Relaxed surfaces of IrO2 (Pa-3)

Miller indices refer to the conventional cell with roughly a = 4.9 Å. A slab's termination, or an adsorbate's site, needn't be the most stable one. Unless it was free, the lattice is the bulk crystal's, which may come from another functional.

A (111) slab with OH added as an adsorbate (1 H, 16 Ir and 33 O atoms, net moment 5.1 μB), relaxed in r2SCAN with the first 24 atoms held:
50
Lattice="6.907 0 0 3.4535 5.9816 0 0 0 24.7498" pbc="T T F"
O 4.401 0.556 5.955
O 1.734 1.892 5.955
O 4.225 3.534 5.955
O 0 0 6.705
O 6.907 3.988 6.826
Ir 3.454 1.994 6.861
Ir 6.998 1.98 6.939
Ir 5.123 4.912 6.939
Ir 8.6 5.071 6.939
O 2.724 0.383 7.88
O 5.214 2.167 7.88
O 2.423 3.431 7.88
O 7.607 1.601 8.758
O 4.49 4.575 8.758
O 8.624 5.788 8.758
O 6.907 3.988 9.54
Ir 0 0 9.723
Ir 3.425 0.005 9.706
Ir 1.745 3.012 9.706
Ir 5.19 2.964 9.706
O 3.454 1.994 9.847
O 1.72 0.207 10.713
O 5.867 1.386 10.713
O 2.773 4.388 10.713
O 7.942 2.597 11.54
O 5.188 3.778 11.539
O 7.586 5.575 11.542
O 3.458 1.998 12.403
Ir 1.72 1.024 12.549
Ir 5.172 0.987 12.54
Ir 3.481 3.987 12.538
Ir 6.896 3.971 12.531
O 0.003 0.003 12.698
O 6.214 2.367 13.528
O 8.641 4.175 13.491
O 5.884 5.397 13.496
O 4.503 0.563 14.354
O 1.713 1.822 14.39
O 4.195 3.619 14.355
Ir 8.698 4.918 15.295
Ir 5.262 5.061 15.311
Ir 3.483 1.997 15.367
Ir 6.871 2.016 15.405
O 3.474 5.964 15.367
O 6.943 4 15.541
O 2.762 0.444 16.265
O 5.144 2.183 16.274
O 2.566 3.456 16.296
O 7.566 1.745 17.17
H 8.197 2.467 17.344

A (111) slab with OH added as an adsorbate (1 H, 12 Ir and 25 O atoms), relaxed in RPBE with the first 21 atoms held:
38
Lattice="7.0037 0 0 3.5019 6.0654 0 0 0 22.0311" pbc="T T F"
O 4.468 0.565 5.944
O 1.758 1.914 5.944
O 4.28 3.586 5.944
O 0 0 6.66
O 7.004 4.044 6.801
Ir 3.502 2.022 6.86
Ir 7.105 2.008 6.942
Ir 5.19 4.974 6.942
Ir 8.716 5.149 6.942
O 2.772 0.373 7.898
O 5.295 2.215 7.898
O 2.438 3.478 7.898
O 7.734 1.604 8.779
O 4.526 4.631 8.779
O 8.751 5.896 8.779
O 7.004 4.044 9.615
Ir 0 0 9.766
Ir 3.502 0 9.766
Ir 1.751 3.033 9.766
Ir 5.253 3.033 9.766
O 3.502 2.022 9.916
O 1.756 0.163 10.751
O 5.997 1.445 10.751
O 2.799 4.426 10.782
O 8.076 2.592 11.618
O 7.749 5.702 11.613
O 5.229 3.858 11.651
Ir 1.818 0.939 12.572
Ir 5.334 1.099 12.582
Ir 7.025 4.049 12.645
O 3.516 1.997 12.672
Ir 3.453 4.071 12.687
O 0.033 0.019 12.851
O 6.296 2.473 13.553
O 8.706 4.241 13.559
O 6.1 5.531 13.586
O 4.138 3.796 14.485
H 4.737 4.544 14.691

A (111) slab with O2H added as an adsorbate (1 H, 16 Ir and 34 O atoms, net moment 4.6 μB), relaxed in r2SCAN with the first 24 atoms held:
51
Lattice="6.907 0 0 3.4535 5.9816 0 0 0 24.7498" pbc="T T F"
O 4.401 0.556 5.955
O 1.734 1.892 5.955
O 4.225 3.534 5.955
O 0 0 6.705
O 6.907 3.988 6.826
Ir 3.454 1.994 6.861
Ir 6.998 1.98 6.939
Ir 5.123 4.912 6.939
Ir 8.6 5.071 6.939
O 2.724 0.383 7.88
O 5.214 2.167 7.88
O 2.423 3.431 7.88
O 7.607 1.601 8.758
O 4.49 4.575 8.758
O 8.624 5.788 8.758
O 6.907 3.988 9.54
Ir 0 0 9.723
Ir 3.425 0.005 9.706
Ir 1.745 3.012 9.706
Ir 5.19 2.964 9.706
O 3.454 1.994 9.847
O 1.72 0.207 10.713
O 5.867 1.386 10.713
O 2.773 4.388 10.713
O 7.945 2.597 11.539
O 5.185 3.779 11.539
O 7.587 5.576 11.539
O 3.455 1.997 12.394
Ir 5.175 0.988 12.529
Ir 3.477 3.982 12.543
Ir 6.896 3.973 12.53
Ir 1.719 1.021 12.553
O 3.456 5.981 12.702
O 6.224 2.371 13.514
O 8.633 4.152 13.503
O 5.873 5.385 13.499
O 4.479 0.554 14.32
O 1.726 1.811 14.402
O 4.178 3.595 14.367
Ir 5.246 5.032 15.316
Ir 8.661 4.96 15.285
Ir 3.498 1.943 15.357
Ir 6.873 1.996 15.405
O 3.456 5.961 15.37
O 6.934 3.994 15.556
O 2.744 0.406 16.276
O 5.14 2.124 16.289
O 2.624 3.486 16.356
H 2.011 3.172 17.115
O 7.395 1.608 17.29
O 8.006 2.472 18.03

A (111) slab with N added as an adsorbate (16 Ir, 1 N and 32 O atoms, net moment 5.5 μB), relaxed in r2SCAN with the first 24 atoms held:
49
Lattice="6.907 0 0 3.4535 5.9816 0 0 0 24.7498" pbc="T T F"
O 4.401 0.556 5.955
O 1.734 1.892 5.955
O 4.225 3.534 5.955
O 0 0 6.705
O 6.907 3.988 6.826
Ir 3.454 1.994 6.861
Ir 6.998 1.98 6.939
Ir 5.123 4.912 6.939
Ir 8.6 5.071 6.939
O 2.724 0.383 7.88
O 5.214 2.167 7.88
O 2.423 3.431 7.88
O 7.607 1.601 8.758
O 4.49 4.575 8.758
O 8.624 5.788 8.758
O 6.907 3.988 9.54
Ir 0 0 9.723
Ir 3.425 0.005 9.706
Ir 1.745 3.012 9.706
Ir 5.19 2.964 9.706
O 3.454 1.994 9.847
O 1.72 0.207 10.713
O 5.867 1.386 10.713
O 2.773 4.388 10.713
O 7.946 2.604 11.536
O 5.183 3.788 11.538
O 7.585 5.582 11.538
O 3.452 1.986 12.398
Ir 1.725 1.002 12.54
Ir 5.165 0.977 12.536
Ir 3.478 3.984 12.545
Ir 6.896 4.008 12.528
O 3.456 5.977 12.701
O 6.217 2.392 13.482
O 8.638 4.172 13.491
O 5.853 5.385 13.537
O 4.486 0.551 14.353
O 1.695 1.783 14.362
O 4.174 3.571 14.379
Ir 6.818 1.996 15.296
Ir 8.66 4.895 15.301
O 6.878 0.001 15.391
Ir 3.439 1.964 15.368
O 6.915 3.968 15.508
Ir 5.18 4.972 15.535
O 5.172 2.063 16.3
O 2.492 3.406 16.283
O 2.782 0.459 16.356
N 4.73 4.253 16.976

A (111) slab with N added as an adsorbate (16 Ir, 1 N and 32 O atoms, net moment 4.5 μB), relaxed in r2SCAN with the first 24 atoms held:
49
Lattice="6.907 0 0 3.4535 5.9816 0 0 0 24.7498" pbc="T T F"
O 4.401 0.556 5.955
O 1.734 1.892 5.955
O 4.225 3.534 5.955
O 0 0 6.705
O 6.907 3.988 6.826
Ir 3.454 1.994 6.861
Ir 6.998 1.98 6.939
Ir 5.123 4.912 6.939
Ir 8.6 5.071 6.939
O 2.724 0.383 7.88
O 5.214 2.167 7.88
O 2.423 3.431 7.88
O 7.607 1.601 8.758
O 4.49 4.575 8.758
O 8.624 5.788 8.758
O 6.907 3.988 9.54
Ir 0 0 9.723
Ir 3.425 0.005 9.706
Ir 1.745 3.012 9.706
Ir 5.19 2.964 9.706
O 3.454 1.994 9.847
O 1.72 0.207 10.713
O 5.867 1.386 10.713
O 2.773 4.388 10.713
O 7.939 2.604 11.534
O 5.183 3.788 11.539
O 7.596 5.585 11.536
O 3.453 1.983 12.394
Ir 1.719 0.993 12.517
Ir 3.476 3.974 12.548
Ir 6.9 4.012 12.528
Ir 5.171 0.985 12.553
O 3.456 5.973 12.718
O 6.2 2.413 13.508
O 8.642 4.183 13.496
O 5.884 5.423 13.511
O 1.683 1.74 14.34
O 4.53 0.593 14.408
O 4.141 3.547 14.377
Ir 6.885 2.011 15.317
Ir 8.69 4.919 15.319
Ir 3.348 1.955 15.383
O 6.967 3.967 15.446
Ir 5.241 4.909 15.45
O 3.464 5.965 15.491
O 2.774 0.37 16.337
O 2.43 3.397 16.287
O 5.082 2.508 16.527
N 4.808 3.787 16.865

A (111) slab with N added as an adsorbate (16 Ir, 1 N and 32 O atoms, net moment 4.6 μB), relaxed in r2SCAN with the first 24 atoms held:
49
Lattice="6.907 0 0 3.4535 5.9816 0 0 0 24.7498" pbc="T T F"
O 4.401 0.556 5.955
O 1.734 1.892 5.955
O 4.225 3.534 5.955
O 0 0 6.705
O 6.907 3.988 6.826
Ir 3.454 1.994 6.861
Ir 6.998 1.98 6.939
Ir 5.123 4.912 6.939
Ir 8.6 5.071 6.939
O 2.724 0.383 7.88
O 5.214 2.167 7.88
O 2.423 3.431 7.88
O 7.607 1.601 8.758
O 4.49 4.575 8.758
O 8.624 5.788 8.758
O 6.907 3.988 9.54
Ir 0 0 9.723
Ir 3.425 0.005 9.706
Ir 1.745 3.012 9.706
Ir 5.19 2.964 9.706
O 3.454 1.994 9.847
O 1.72 0.207 10.713
O 5.867 1.386 10.713
O 2.773 4.388 10.713
O 7.946 2.607 11.536
O 5.184 3.779 11.542
O 7.585 5.598 11.544
O 3.459 2.008 12.391
Ir 1.725 1.026 12.519
Ir 6.903 3.994 12.53
Ir 5.164 1.005 12.565
Ir 3.476 3.991 12.553
O 6.911 0.015 12.711
O 6.225 2.398 13.528
O 8.633 4.25 13.486
O 5.878 5.398 13.491
O 1.702 1.878 14.27
O 4.465 0.646 14.42
O 4.148 3.599 14.401
Ir 8.628 4.973 15.306
Ir 5.181 5.076 15.291
O 6.9 0.011 15.408
Ir 3.294 2.041 15.423
Ir 6.869 2.06 15.415
O 6.887 4.063 15.528
O 2.547 0.493 16.29
O 2.397 3.495 16.303
N 5.782 2.04 16.793
O 4.591 2.072 17.061

A (111) slab with S added as an adsorbate (16 Ir, 32 O and 1 S atoms, net moment 5.6 μB), relaxed in r2SCAN with the first 24 atoms held:
49
Lattice="6.907 0 0 3.4535 5.9816 0 0 0 24.7498" pbc="T T F"
O 4.401 0.556 5.955
O 1.734 1.892 5.955
O 4.225 3.534 5.955
O 0 0 6.705
O 6.907 3.988 6.826
Ir 3.454 1.994 6.861
Ir 6.998 1.98 6.939
Ir 5.123 4.912 6.939
Ir 8.6 5.071 6.939
O 2.724 0.383 7.88
O 5.214 2.167 7.88
O 2.423 3.431 7.88
O 7.607 1.601 8.758
O 4.49 4.575 8.758
O 8.624 5.788 8.758
O 6.907 3.988 9.54
Ir 0 0 9.723
Ir 3.425 0.005 9.706
Ir 1.745 3.012 9.706
Ir 5.19 2.964 9.706
O 3.454 1.994 9.847
O 1.72 0.207 10.713
O 5.867 1.386 10.713
O 2.773 4.388 10.713
O 7.945 2.594 11.538
O 5.188 3.786 11.531
O 7.585 5.575 11.544
O 3.462 1.992 12.39
Ir 5.173 0.984 12.539
Ir 3.482 3.986 12.524
Ir 6.89 3.968 12.532
Ir 1.729 1.021 12.554
O 0.006 0.003 12.688
O 6.208 2.373 13.503
O 8.631 4.172 13.488
O 5.9 5.399 13.524
O 4.26 3.564 14.305
O 4.483 0.56 14.372
O 1.763 1.818 14.39
Ir 8.677 4.896 15.298
Ir 5.211 4.983 15.319
O 3.467 5.913 15.267
Ir 6.936 1.935 15.435
Ir 3.553 2.041 15.365
O 6.935 3.965 15.591
O 2.632 3.498 16.286
O 5.206 2.058 16.353
O 2.518 0.616 16.499
S 1.217 1.372 17.281

A (201) slab (20 Ir and 40 O atoms, net moment 2.5 μB), relaxed in r2SCAN:
60
Lattice="4.884 0 0 0 10.9209 0 0 0 24.8067" pbc="T T F"
O 1.516 9.771 7.225
O 2.952 1.415 7.303
O 1.408 4.726 7.367
Ir 2.483 3.207 7.631
Ir 0.049 8.729 7.715
O 3.314 7.791 7.905
O 0.713 1.063 8.32
O 4.264 3.467 8.388
Ir 2.353 0.055 8.503
O 0.901 7.153 8.453
Ir 0.045 5.35 8.563
O 4.123 10.03 8.872
O 1.741 3.17 9.435
O 3.193 5.767 9.543
Ir 2.49 7.633 9.632
Ir 0.013 2.143 9.712
O 1.714 9.503 9.764
O 3.189 1.192 9.997
O 0.737 5.359 10.432
O 4.174 7.979 10.633
Ir 2.466 4.389 10.786
Ir 0.005 9.836 10.762
O 0.745 0.752 10.915
O 4.149 3.396 11.11
O 1.716 7.536 11.506
O 3.182 10.148 11.754
Ir 2.455 1.083 11.859
Ir 0.005 6.576 11.853
O 1.719 2.945 11.979
O 3.18 5.597 12.194
O 0.738 9.692 12.613
O 4.161 1.423 12.827
Ir 0.013 3.286 12.947
Ir 2.447 8.713 12.953
O 0.74 5.141 13.053
O 4.158 7.754 13.3
O 1.707 0.973 13.697
O 3.187 3.617 13.892
Ir 2.447 5.453 14.045
Ir 0.024 10.9 14.02
O 1.732 7.311 14.174
O 3.179 9.931 14.375
O 0.747 3.176 14.809
O 4.156 5.786 15.043
Ir 2.455 2.225 15.095
Ir 0.048 7.656 15.174
O 0.751 9.522 15.264
O 4.183 1.198 15.372
O 1.681 5.26 15.935
Ir 2.487 9.94 16.244
Ir 4.795 4.314 16.304
O 1.822 0.902 16.418
O 3.343 8.136 16.354
O 3.155 3.306 16.487
O 0.872 7.498 16.901
Ir 2.491 6.561 17.092
Ir 0.041 1.161 17.176
O 3.85 10.564 17.44
O 0.51 2.953 17.504
O 3.958 5.518 17.581

A (210) slab (20 Ir and 40 O atoms, net moment 6.8 μB), relaxed in r2SCAN with the first 22 atoms held:
60
Lattice="4.884 0 0 0 10.9209 0 0 0 24.4778" pbc="T T F"
Ir 2.442 0 10.765
Ir 0 5.46 10.765
O 4.149 2.29 11.528
O 3.177 7.75 11.528
O 3.177 5.132 11.752
O 4.149 10.592 11.752
Ir 2.442 3.276 11.857
Ir 0 8.737 11.857
O 1.707 1.421 11.963
O 0.735 6.881 11.963
O 0.735 4.263 12.186
O 1.707 9.724 12.186
Ir 0 1.092 12.949
Ir 2.442 6.553 12.949
O 3.177 3.382 13.713
O 4.149 8.842 13.713
O 3.177 0.763 13.936
O 4.149 6.224 13.936
Ir 0 4.368 14.041
Ir 2.442 9.829 14.041
O 0.735 2.513 14.147
O 1.707 7.974 14.147
O 3.977 0.152 7.237
O 3.349 5.612 7.237
O 3.011 2.937 7.379
O 4.315 8.398 7.379
Ir 2.403 1.15 7.629
O 0.893 4.9 7.56
Ir 0.039 6.611 7.629
O 1.549 10.361 7.56
O 0.715 2.009 7.889
O 1.727 7.469 7.889
Ir 2.481 4.428 8.489
Ir 4.845 9.888 8.489
O 3.174 1.246 9.406
O 4.152 6.706 9.406
O 4.172 4.048 9.533
O 3.154 9.508 9.533
Ir 0.03 2.205 9.654
Ir 2.412 7.666 9.654
O 0.693 0.339 9.81
O 1.749 5.799 9.81
O 1.711 3.212 9.975
O 0.731 8.672 9.975
O 1.711 5.344 14.397
O 0.731 10.805 14.397
Ir 2.405 2.172 15.141
Ir 0.037 7.633 15.141
O 4.309 4.469 15.968
O 3.017 9.93 15.968
Ir 2.591 5.417 16.2
Ir 4.735 10.877 16.2
O 3.844 1.71 16.315
O 3.482 7.17 16.315
O 1.986 3.63 16.536
O 0.456 9.09 16.536
O 1.318 1.242 16.662
O 1.124 6.702 16.662
Ir 0.276 2.932 16.903
Ir 2.166 8.392 16.903
